Relaxed surfaces of Co2Ge (P63/mmc)

Miller indices refer to the conventional cell with roughly a = 4.0 Å, c = 5.0 Å. A slab's termination, or an adsorbate's site, needn't be the most stable one. Unless it was free, the lattice is the bulk crystal's, which may come from another functional.

A (0001) slab (24 Co and 12 Ge atoms), relaxed in r2SCAN with the first 14 atoms held:
36
Lattice="4.0841 0 0 0 6.8986 0 0 0 28.7222" pbc="T T F"
Co 0 0 11.911
Co 2.042 3.449 11.911
Co 2.042 1.061 13.136
Ge 0 2.215 13.136
Co 0 4.51 13.136
Ge 2.042 5.664 13.136
Co 0 0 14.361
Co 2.042 3.449 14.361
Ge 2.042 1.234 15.586
Co 0 2.389 15.586
Ge 0 4.683 15.586
Co 2.042 5.838 15.586
Co 0 0 16.811
Co 2.042 3.449 16.811
Co 2.042 3.308 7.232
Ge 0 2.006 7.681
Ge 2.042 5.648 7.907
Co 2.042 1.015 8.51
Co 0 4.31 8.469
Co 0 6.798 9.333
Co 2.042 3.471 9.504
Co 0 2.22 10.19
Co 2.042 5.836 10.366
Ge 0 4.575 10.825
Ge 2.042 1.209 10.856
Ge 0 2.24 17.866
Ge 2.042 5.772 17.897
Co 0 4.512 18.356
Co 2.042 1.229 18.532
Co 0 6.877 19.219
Co 2.042 3.549 19.389
Co 0 2.434 20.212
Co 2.042 6.037 20.253
Ge 0 4.7 20.815
Ge 2.042 1.443 21.041
Co 0 0.141 21.49

A (0001) slab (24 Co and 12 Ge atoms), relaxed in r2SCAN with the first 12 atoms held:
36
Lattice="4.0841 0 0 0 6.8986 0 0 0 27.497" pbc="T T F"
Co 0 0 11.911
Co 2.042 3.449 11.911
Co 2.042 1.061 13.136
Ge 0 2.215 13.136
Co 0 4.51 13.136
Ge 2.042 5.664 13.136
Co 0 0 14.361
Co 2.042 3.449 14.361
Ge 2.042 1.234 15.586
Co 0 2.389 15.586
Ge 0 4.683 15.586
Co 2.042 5.838 15.586
Co 2.042 3.277 7.195
Co 0 6.726 7.195
Ge 0 2.158 7.63
Ge 2.042 5.608 7.63
Co 2.042 1.043 8.387
Co 0 4.492 8.387
Co 2.042 3.273 9.474
Co 0 6.723 9.474
Co 0 2.229 10.105
Co 2.042 5.679 10.105
Ge 2.042 1.091 10.799
Ge 0 4.54 10.799
Co 0 0.073 16.91
Co 2.042 3.522 16.91
Ge 0 2.354 17.876
Ge 2.042 5.803 17.876
Co 2.042 1.218 18.387
Co 0 4.667 18.387
Co 0 0.145 19.443
Co 2.042 3.594 19.443
Co 0 2.566 20.196
Co 2.042 6.015 20.196
Ge 2.042 1.415 20.815
Ge 0 4.864 20.815

A (10-12) slab (24 Co and 12 Ge atoms, net moment 0.5 μB), relaxed in r2SCAN with the first 12 atoms held:
36
Lattice="4.0841 0 0 0 8.4621 0 0 0 24.7771" pbc="T T F"
Co 0 6.914 11.005
Ge 2.042 2.542 11.106
Co 2.042 0.026 11.39
Co 0 4.257 11.39
Ge 2.042 5.973 11.674
Co 0 1.601 11.774
Co 2.042 4.102 13.003
Ge 0 8.192 13.103
Co 2.042 1.445 13.387
Co 0 5.676 13.387
Ge 0 3.161 13.671
Co 2.042 7.251 13.772
Ge 2.042 8.253 7.049
Ge 2.042 2.983 7.199
Co 0 4.152 7.294
Co 0 6.96 7.268
Co 0 1.323 7.358
Co 2.042 5.721 7.414
Co 2.042 1.319 8.945
Ge 0 5.503 9.176
Co 2.042 7.076 9.331
Co 0 2.806 9.377
Co 2.042 4.149 9.396
Ge 0 0.286 9.683
Ge 2.042 5.423 15.143
Co 0 1.57 15.392
Co 2.042 2.91 15.406
Co 0 7.096 15.431
Ge 2.042 0.22 15.597
Co 0 4.388 15.762
Co 2.042 4.424 17.436
Co 0 8.452 17.351
Co 2.042 1.573 17.493
Ge 0 2.769 17.542
Co 2.042 7.218 17.484
Ge 0 5.912 17.706

A (11-20) slab (24 Co and 12 Ge atoms), relaxed in r2SCAN with the first 12 atoms held:
36
Lattice="4.9007 0 0 0 6.8986 0 0 0 24.2302" pbc="T T F"
Co 0 0 11.094
Co 2.45 0 11.094
Ge 3.676 2.215 11.094
Co 1.225 2.389 11.094
Co 3.676 4.51 11.094
Ge 1.225 4.683 11.094
Co 3.676 1.061 13.136
Ge 1.225 1.234 13.136
Co 0 3.449 13.136
Co 2.45 3.449 13.136
Ge 3.676 5.664 13.136
Co 1.225 5.838 13.136
Ge 3.676 2.061 6.792
Ge 1.225 4.837 6.792
Co 1.225 2.468 6.933
Co 3.676 4.431 6.933
Co 0 0 7.146
Co 2.45 0 7.146
Ge 1.225 1.192 9.003
Co 0 3.449 9.018
Co 2.45 3.449 9.018
Ge 3.676 5.707 9.003
Co 3.676 1.14 9.079
Co 1.225 5.759 9.079
Co 0 0 15.212
Co 2.45 0 15.212
Co 1.225 2.31 15.151
Ge 3.676 2.257 15.227
Ge 1.225 4.641 15.227
Co 3.676 4.589 15.151
Co 0 3.449 17.084
Co 2.45 3.449 17.084
Co 3.676 0.981 17.297
Co 1.225 5.917 17.297
Ge 1.225 1.388 17.439
Ge 3.676 5.511 17.439
